Relaxed point defects in Ba3Tm2O6 (I4/mmm)

Each is one defect in a periodic cell, named by the atoms that it adds and removes. Nearby atoms may have rearranged, and its site needn't be the most stable one. Unless it was free, the lattice is the bulk crystal's, which may come from another functional.

O in place of one Tm atom (Ba15O31Tm9, charge -2, atomic moments summing to 0.9 μB), loosely relaxed in r2SCAN:
55
Lattice="8.6184 -4.3092 0 -4.3092 -8.6184 0 -2.1546 -2.1546 -10.7239" pbc="T T T"
Ba 2.245 -6.522 -10.688
Ba -2.166 -10.782 -10.642
O -0.002 -6.456 -9.122
O 4.303 -10.766 -9.047
O 2.142 -12.947 -8.879
O -2.166 -8.605 -8.918
O 2.168 -4.321 -8.914
O 2.145 -8.625 -8.841
O 4.302 -6.498 -8.818
O -2.15 -4.319 -8.799
O -4.287 -10.783 -8.71
O -0.023 -10.762 -8.736
Tm -0.012 -8.584 -8.552
Tm -0.005 -12.927 -8.483
Tm 4.283 -8.673 -8.489
Tm -4.311 -8.579 -8.537
Tm 0.028 -4.354 -8.506
Ba 6.46 -6.466 -6.982
Ba 2.152 -10.792 -6.753
Ba -2.156 -10.804 -6.747
Ba -2.157 -6.466 -6.731
Ba 2.153 -6.446 -6.696
O 4.247 -8.899 -6.453
O -0.03 -8.42 -6.502
O -4.288 -8.327 -6.495
O 0.105 -4.454 -6.434
O 4.243 -4.361 -6.412
O 5.939 -6.996 -4.504
O 7.015 -5.993 -4.503
O -2.203 -10.267 -4.282
O 2.224 -6.959 -4.25
O 2.062 -10.706 -4.186
O -2.127 -6.571 -4.172
Ba -0.007 -8.605 -3.977
Ba -4.255 -8.552 -3.863
Ba 4.242 -8.704 -3.837
Ba 4.69 -4.713 -3.695
Ba -0.379 -3.976 -3.725
O 2.132 -4.314 -2.392
Tm 2.226 -2.17 -2.262
Tm 2.067 -6.461 -2.236
Tm 2.089 -10.692 -2.113
Tm -2.126 -6.566 -2.103
O 4.293 -10.785 -1.788
O -0.011 -10.803 -1.659
O -0.022 -6.45 -1.672
O -2.245 -4.493 -1.722
O 6.52 -4.13 -1.66
O -2.137 -8.654 -1.568
O 2.1 -8.604 -1.593
O 4.056 -6.391 -1.581
O 0.22 -2.222 -1.638
Ba 4.331 -8.5 -0.035
Ba -0.073 -4.25 -0.009
Ba -0.063 -0.151 -0.05

Ba in place of one O atom (Ba16O29Tm10, charge +2), loosely relaxed in r2SCAN:
55
Lattice="8.6184 -4.3092 0 -4.3092 -8.6184 0 -2.1546 -2.1546 -10.7239" pbc="T T T"
Ba -2.08 -10.772 -10.706
Ba 2.14 -6.469 -10.716
Ba 2.205 -10.803 -10.603
O -2.146 -8.6 -9.057
O -4.232 -10.769 -8.957
O 2.164 -8.57 -8.965
O -0.053 -6.472 -9.036
O 2.208 -4.419 -8.989
O 2.165 -12.972 -8.899
O 0.029 -10.805 -8.923
O 4.327 -10.759 -8.904
O -2.158 -4.241 -8.936
Tm 0.028 -4.307 -8.691
Tm -0.041 -8.683 -8.642
Tm -4.24 -8.574 -8.598
Tm 0.018 -12.932 -8.4
Tm 4.316 -8.618 -8.434
O 4.324 -6.468 -8.151
Ba 1.637 -6.499 -7.012
Ba -1.673 -2.162 -7.035
Ba -2.093 -10.733 -6.759
Ba -2.187 -6.473 -6.778
Ba 2.188 -10.775 -6.714
O -0.075 -8.612 -6.565
O 0.014 -4.322 -6.607
O -4.187 -8.643 -6.523
O 4.334 -8.918 -6.35
O 0.01 -12.625 -6.334
Ba 4.264 -6.466 -5.378
O 1.866 -6.498 -4.363
O -2.048 -10.618 -4.164
O 2.202 -10.761 -4.054
O -2.121 -6.597 -4.125
Ba -4.181 -8.599 -3.889
Ba -0.003 -8.578 -3.932
Ba 0.067 -4.374 -3.908
Ba 4.382 -9.085 -3.66
Ba 4.375 -3.821 -3.694
O 4.358 -6.436 -2.611
Tm 2.203 -6.464 -2.291
Tm 6.462 -6.461 -2.185
Tm 2.146 -2.113 -2.102
Tm 2.198 -10.741 -1.977
Tm -2.052 -6.518 -2.049
O -0.002 -2.147 -1.947
O 0.07 -6.454 -1.793
O -2.168 -4.305 -1.832
O 2.252 -4.313 -1.785
O 4.365 -10.82 -1.655
O 0.032 -10.712 -1.695
O 2.302 -8.566 -1.708
O 6.435 -4.319 -1.654
O -2.153 -8.632 -1.606
Ba -0.01 -4.278 -0.024
Ba 0.007 -0.02 -0.008

Ba in place of one O atom (Ba16O29Tm10, charge +4), loosely relaxed in r2SCAN:
55
Lattice="8.6184 -4.3092 0 -4.3092 -8.6184 0 -2.1546 -2.1546 -10.7239" pbc="T T T"
Ba -2.096 -10.792 -10.7
Ba -6.411 -10.69 -10.672
Ba -2.122 -6.525 -10.684
Ba 2.057 -6.358 -10.667
Ba 2.183 -10.881 -10.542
O 2.188 -8.557 -9.106
O -2.204 -4.234 -9.109
O -2.133 -8.619 -9.03
O -0.089 -6.47 -8.967
O 2.169 -13 -8.88
O -4.26 -10.753 -8.928
O 0.016 -10.828 -8.935
O 4.337 -10.757 -8.886
O 2.158 -4.393 -8.889
Tm -0.011 -8.71 -8.653
Tm -0.031 -4.288 -8.676
Tm -4.225 -8.559 -8.566
Tm 0.006 -12.942 -8.381
Tm 4.308 -8.611 -8.444
O 4.316 -6.469 -8.107
Ba 1.583 -6.481 -7.02
Ba -1.674 -2.104 -7.043
Ba -2.068 -10.716 -6.768
Ba -2.186 -6.454 -6.774
Ba 2.176 -10.769 -6.681
O 0.024 -8.663 -6.579
O -0.162 -4.331 -6.594
O -4.241 -8.693 -6.494
O 0.115 -12.657 -6.323
O 4.367 -8.914 -6.347
Ba 4.188 -6.488 -5.419
O 1.894 -6.44 -4.35
O -1.896 -10.588 -4.198
O -2.091 -6.518 -4.086
O 2.271 -10.902 -3.999
Ba 0.024 -8.589 -3.914
Ba -4.139 -8.481 -3.912
Ba 0.033 -4.473 -3.932
Ba 4.349 -3.779 -3.726
Ba 4.365 -9.112 -3.643
O 4.582 -6.427 -2.842
O -0.179 -2.133 -2.555
Tm 2.254 -6.46 -2.295
Tm 2.072 -2.102 -2.186
Tm -2.022 -6.513 -2.009
Tm 2.187 -10.77 -1.929
Tm 6.458 -6.461 -1.882
O 2.35 -8.574 -1.774
O 0.133 -6.486 -1.818
O 2.22 -4.298 -1.82
O 4.373 -10.826 -1.68
O -0.011 -10.694 -1.734
O -2.163 -4.292 -1.658
O -2.196 -8.645 -1.643
O 6.418 -4.351 -1.373

Ba in place of one O atom (Ba16O29Tm10, charge +3, atomic moments summing to 0.4 μB), loosely relaxed in r2SCAN:
55
Lattice="8.6184 -4.3092 0 -4.3092 -8.6184 0 -2.1546 -2.1546 -10.7239" pbc="T T T"
Ba -2.079 -10.771 -10.706
Ba 2.11 -6.428 -10.686
Ba 2.189 -10.84 -10.577
O -2.137 -8.602 -9.05
O -4.241 -10.758 -8.953
O 2.175 -8.567 -9.033
O -0.069 -6.465 -9.004
O 2.189 -4.405 -8.952
O -2.179 -4.225 -8.971
O 2.165 -12.991 -8.896
O 0.027 -10.814 -8.92
O 4.332 -10.754 -8.918
Tm 0.007 -4.293 -8.676
Tm -0.029 -8.69 -8.644
Tm -4.23 -8.566 -8.594
Tm 0.011 -12.939 -8.392
Tm 4.307 -8.617 -8.426
O 4.309 -6.471 -8.119
Ba -1.683 -2.134 -7.058
Ba 1.614 -6.488 -7.016
Ba -2.08 -10.727 -6.77
Ba -2.179 -6.469 -6.784
Ba 2.18 -10.788 -6.7
O -0.044 -8.621 -6.568
O -0.04 -4.309 -6.594
O -4.202 -8.653 -6.517
O 0.045 -12.645 -6.326
O 4.324 -8.921 -6.343
Ba 4.231 -6.48 -5.382
O 1.86 -6.453 -4.361
O -2.015 -10.618 -4.166
O -2.131 -6.581 -4.113
O 2.238 -10.851 -4.029
Ba -4.133 -8.572 -3.901
Ba 0.006 -8.573 -3.922
Ba 0.085 -4.393 -3.915
Ba 4.35 -9.117 -3.662
Ba 4.345 -3.792 -3.711
O 4.395 -6.433 -2.724
Tm 2.225 -6.465 -2.292
Tm 6.462 -6.457 -2.153
O -0.021 -2.141 -2.069
Tm 2.143 -2.105 -2.109
Tm 2.196 -10.774 -1.954
Tm -2.04 -6.5 -2.038
O 2.313 -8.584 -1.751
O 0.09 -6.443 -1.812
O -2.186 -4.269 -1.783
O 2.256 -4.311 -1.796
O 4.37 -10.835 -1.664
O 0.031 -10.709 -1.7
O -2.142 -8.621 -1.629
O 6.416 -4.368 -1.535
Ba -4.272 -8.62 -0.004
Ba 0.009 -4.294 -0.006

Ba in place of one Tm atom (Ba16O30Tm9, charge -1), loosely relaxed in r2SCAN:
55
Lattice="8.6184 -4.3092 0 -4.3092 -8.6184 0 -2.1546 -2.1546 -10.7239" pbc="T T T"
Ba -6.299 -10.67 -10.665
O 0.023 -10.79 -9.187
O 4.334 -10.771 -9.131
O 2.133 -4.336 -9.078
O -2.113 -8.645 -8.959
O 2.163 -8.6 -8.966
O -4.233 -10.75 -8.887
O 2.166 -12.919 -8.782
O -0.022 -6.496 -8.818
O -2.165 -4.28 -8.666
Tm -0.038 -12.932 -8.622
Tm 0.028 -8.702 -8.563
Tm -4.255 -8.567 -8.596
Tm 0.002 -4.311 -8.567
Tm 4.279 -8.664 -8.462
O 4.305 -6.484 -8.366
Ba -2.138 -6.452 -6.88
Ba 2.099 -6.452 -6.866
Ba 6.526 -6.429 -6.908
Ba -2.184 -10.764 -6.822
Ba 2.122 -10.869 -6.745
O -0.227 -12.578 -6.581
O -4.155 -8.436 -6.559
O 0.055 -8.849 -6.493
O 0.185 -4.324 -6.518
O 4.178 -9.101 -6.437
O 5.859 -6.476 -4.532
O -1.947 -6.574 -4.295
O 2.005 -6.466 -4.292
O 1.628 -2.112 -4.27
O 2.181 -11.464 -4.183
Ba -4.084 -8.412 -4.062
Ba 4.234 -4.368 -4.091
Ba 0.06 -4.365 -3.969
Ba 0.031 -8.584 -3.919
Ba 4.385 -8.519 -3.928
Tm 2.174 -10.811 -2.182
Tm 2.128 -6.474 -2.212
Tm -2.079 -6.446 -2.219
Ba 6.602 -6.159 -2.16
Tm 2.15 -2.14 -2.247
O -0.01 -10.781 -2.105
O 2.142 -8.659 -2.037
O 2.122 -4.308 -1.979
O 4.386 -10.762 -1.947
O -2.072 -8.594 -1.858
O -2.047 -4.351 -1.889
O 0.036 -6.491 -1.69
O 4.155 -6.462 -1.603
O 0.322 -2.089 -1.211
O 6.468 -3.837 -0.874
Ba 0.023 -8.659 -0.052
Ba 4.348 -8.606 -0.071
Ba 0.027 -4.322 -0.016
Ba 4.152 -4.311 -0.012

Tm in place of one O atom (Ba15O29Tm11, charge +3), relaxed in r2SCAN:
55
Lattice="8.6184 -4.3092 0 -4.3092 -8.6184 0 -2.1546 -2.1546 -10.7239" pbc="T T T"
Ba -2.1 -10.788 -10.674
Ba 2.198 -6.432 -10.699
Ba 2.227 -10.852 -10.542
O -2.179 -8.579 -9.107
O 4.316 -6.443 -9.051
O -0.027 -6.459 -9.04
O -4.293 -10.754 -8.934
O 2.132 -8.62 -8.888
O 2.18 -4.356 -8.92
O -2.178 -4.285 -8.899
O 2.157 -12.904 -8.75
O 0 -10.838 -8.582
O 4.298 -10.704 -8.571
Tm -0.078 -8.66 -8.613
Tm -0.003 -4.286 -8.648
Tm -4.259 -8.586 -8.51
Tm 4.31 -8.514 -8.453
Tm -0.008 -13.022 -8.38
Ba 1.754 -6.476 -7.062
Ba 6.784 -6.477 -6.958
Ba -2.201 -10.744 -6.759
Ba 2.169 -10.693 -6.812
Ba -2.105 -6.466 -6.789
O -0.148 -8.427 -6.558
O -0.007 -4.329 -6.565
O -4.144 -8.813 -6.459
O 4.254 -8.198 -6.324
O 4.246 -4.793 -6.276
Tm 4.112 -6.503 -5.062
O 2.077 -6.548 -4.413
O -1.955 -10.65 -4.165
O 2.156 -10.624 -4.094
O -2.202 -6.578 -4.12
Ba -0.014 -8.557 -3.958
Ba -4.169 -8.64 -3.86
Ba 0.105 -4.379 -3.909
Ba 4.437 -3.771 -3.756
Ba 4.42 -9.158 -3.698
O 4.384 -6.466 -2.885
Tm 2.235 -6.479 -2.281
Tm 6.464 -6.484 -2.26
Tm 2.183 -2.133 -2.104
Tm 2.209 -10.72 -1.998
Tm -2.044 -6.533 -2.042
O 0.009 -2.189 -2.005
O 0.102 -6.453 -1.942
O 6.433 -4.327 -1.901
O 2.294 -4.35 -1.83
O 0.063 -10.717 -1.66
O -2.208 -4.311 -1.744
O 4.365 -10.827 -1.638
O -2.104 -8.645 -1.638
O 2.365 -8.535 -1.569
Ba 0.014 -4.267 -0.025
Ba 8.594 -4.348 -0.004

Tm in place of one O atom (Ba15O29Tm11, charge +5), loosely relaxed in r2SCAN:
55
Lattice="8.6184 -4.3092 0 -4.3092 -8.6184 0 -2.1546 -2.1546 -10.7239" pbc="T T T"
Ba -2.163 -10.813 -10.615
Ba -2.192 -6.432 -10.636
Ba 2.151 -6.362 -10.599
Ba 6.428 -6.421 -10.62
Ba 2.17 -10.898 -10.443
O -2.194 -8.581 -9.095
O 2.106 -8.599 -8.987
O 4.276 -6.435 -8.951
O -2.226 -4.275 -9.001
O -4.334 -10.742 -8.905
O -0.095 -6.449 -8.939
O 2.112 -4.344 -8.848
O 2.149 -12.953 -8.725
O -0.022 -10.833 -8.666
O 4.282 -10.719 -8.593
Tm -0.089 -8.673 -8.612
Tm -0.076 -4.262 -8.604
Tm -4.269 -8.583 -8.475
Tm 4.268 -8.528 -8.475
Tm -0.036 -12.997 -8.372
Ba 1.65 -6.463 -7.033
Ba -2.16 -6.465 -6.759
Ba 6.83 -6.406 -6.833
Ba -2.155 -10.761 -6.736
Ba 2.145 -10.66 -6.735
O -0.117 -8.47 -6.541
O -0.143 -4.322 -6.519
O -4.161 -8.852 -6.417
O 4.095 -8.334 -6.364
O 4.238 -4.679 -6.294
Tm 4.082 -6.515 -5.327
O -1.828 -10.649 -4.158
O 2.308 -6.458 -4.216
O 5.751 -6.566 -4.099
O -2.238 -6.5 -4.071
O 2.179 -10.729 -4.037
Ba -0.035 -8.617 -3.919
Ba 0.068 -4.43 -3.944
Ba -4.167 -8.554 -3.845
Ba 4.436 -3.836 -3.753
Ba 4.36 -9.103 -3.69
O -0.004 -2.255 -2.319
Tm 6.58 -6.493 -2.174
Tm 2.063 -6.467 -2.129
Tm 2.188 -2.14 -2.119
Tm 2.18 -10.742 -1.95
Tm -2.121 -6.504 -1.991
O 0.042 -6.424 -1.933
O 2.357 -4.376 -1.782
O 0.041 -10.69 -1.664
O -2.166 -8.64 -1.684
O 6.328 -4.408 -1.739
O 4.327 -10.842 -1.648
O 2.421 -8.518 -1.633
O 6.301 -8.545 -1.612

Tm in place of one O atom (Ba15O29Tm11, charge +4, atomic moments summing to 0.5 μB), loosely relaxed in r2SCAN:
55
Lattice="8.6184 -4.3092 0 -4.3092 -8.6184 0 -2.1546 -2.1546 -10.7239" pbc="T T T"
Ba 6.43 -6.451 -10.676
Ba -2.181 -6.419 -10.669
Ba -2.15 -10.81 -10.639
Ba 2.127 -6.435 -10.635
Ba 2.158 -10.835 -10.511
O -2.18 -8.59 -9.111
O 4.29 -6.451 -9.048
O -4.295 -10.755 -8.907
O -0.064 -6.459 -8.946
O 2.149 -4.36 -8.851
O -2.192 -4.271 -8.939
O 2.158 -12.928 -8.78
O 2.111 -8.609 -8.822
O -0.011 -10.836 -8.583
O 4.288 -10.705 -8.623
Tm -0.085 -8.654 -8.558
Tm -0.028 -4.295 -8.594
Tm -4.263 -8.573 -8.521
Tm -0.017 -13.023 -8.394
Tm 4.288 -8.518 -8.449
Ba 1.711 -6.477 -6.953
Ba 6.842 -6.435 -6.933
Ba -2.188 -10.752 -6.755
Ba 2.159 -10.713 -6.787
Ba -2.163 -6.456 -6.75
O -4.167 -8.799 -6.457
O -0.186 -8.415 -6.495
O -0.062 -4.326 -6.504
O 4.233 -8.267 -6.343
O 4.322 -4.742 -6.307
Tm 4.263 -6.514 -5.222
O 6.127 -6.612 -4.243
O 2.391 -6.499 -4.243
O -1.967 -10.667 -4.142
O 2.119 -10.706 -4.061
O -2.314 -6.515 -4.094
Ba -4.251 -8.594 -3.855
Ba -0.071 -8.609 -3.889
Ba -0.028 -4.33 -3.873
Ba 4.294 -9.097 -3.655
Ba 4.339 -3.832 -3.724
Tm 2.127 -6.465 -2.161
Tm 6.456 -6.484 -2.182
Tm 2.121 -2.124 -2.084
Tm 2.133 -10.761 -1.968
Tm -2.127 -6.504 -2.021
O 0.044 -6.435 -2.006
O -0.069 -2.18 -2.043
O 6.328 -4.362 -1.808
O 2.223 -4.335 -1.786
O 4.296 -10.83 -1.663
O -0.016 -10.723 -1.663
O -2.158 -8.625 -1.662
O 2.291 -8.557 -1.596
O -2.277 -4.285 -1.647

Tm in place of one Ba atom (Ba14O30Tm11, charge +1), loosely relaxed in r2SCAN:
55
Lattice="8.6184 -4.3092 0 -4.3092 -8.6184 0 -2.1546 -2.1546 -10.7239" pbc="T T T"
Ba -2.154 -10.79 -10.689
Ba 2.155 -10.762 -10.707
O 4.573 -6.368 -9.388
O -2.073 -4.046 -9.438
O -2.102 -8.611 -9.081
O -0.037 -6.437 -9.051
O 4.391 -10.662 -9.029
O 2.144 -4.334 -9.034
O 0.037 -10.755 -8.941
O 2.236 -8.509 -8.891
Tm 4.427 -8.509 -8.704
Tm 0.036 -12.925 -8.609
O -4.209 -10.721 -8.629
Tm -4.256 -8.57 -8.579
Tm 0.02 -8.579 -8.594
Tm -0.019 -4.271 -8.631
O 2.203 -12.773 -8.529
Ba 2.285 -10.665 -6.876
Ba 6.506 -6.419 -6.897
Ba -2.126 -10.741 -6.825
Ba 2.083 -6.383 -6.848
Ba -2.141 -6.485 -6.744
O 4.58 -8.51 -6.632
O -0.051 -8.572 -6.522
O -4.054 -8.414 -6.537
O -0.086 -4.489 -6.537
O 4.061 -4.465 -6.546
O 2.157 -6.577 -4.264
O 6.423 -6.345 -4.277
O 2.416 -10.765 -4.196
O -2.273 -10.604 -4.199
Ba -4.343 -8.654 -4.056
O -2.342 -6.704 -4.113
Ba 4.293 -8.616 -4.039
Ba 4.25 -4.357 -3.976
Ba -0.014 -8.659 -3.944
Ba -0.068 -4.393 -3.919
Tm 2.116 -6.523 -2.2
Tm 6.406 -6.504 -2.22
Tm 2.19 -10.813 -2.124
Tm 2.107 -2.157 -2.142
Tm -2.26 -6.577 -2.047
O -2.242 -4.382 -1.961
O 2.048 -4.325 -1.97
O -0.002 -10.795 -1.949
O -0.082 -6.59 -1.907
O 2.215 -8.672 -1.774
O 4.277 -6.428 -1.818
O 6.601 -4.377 -1.654
O -0.083 -2.052 -1.689
O 4.248 -11.021 -1.254
O -2.406 -8.713 -1.333
Tm 8.426 -4.524 -0.349
Ba 0.008 -4.32 -0.035
Ba 4.307 -4.288 -0.04
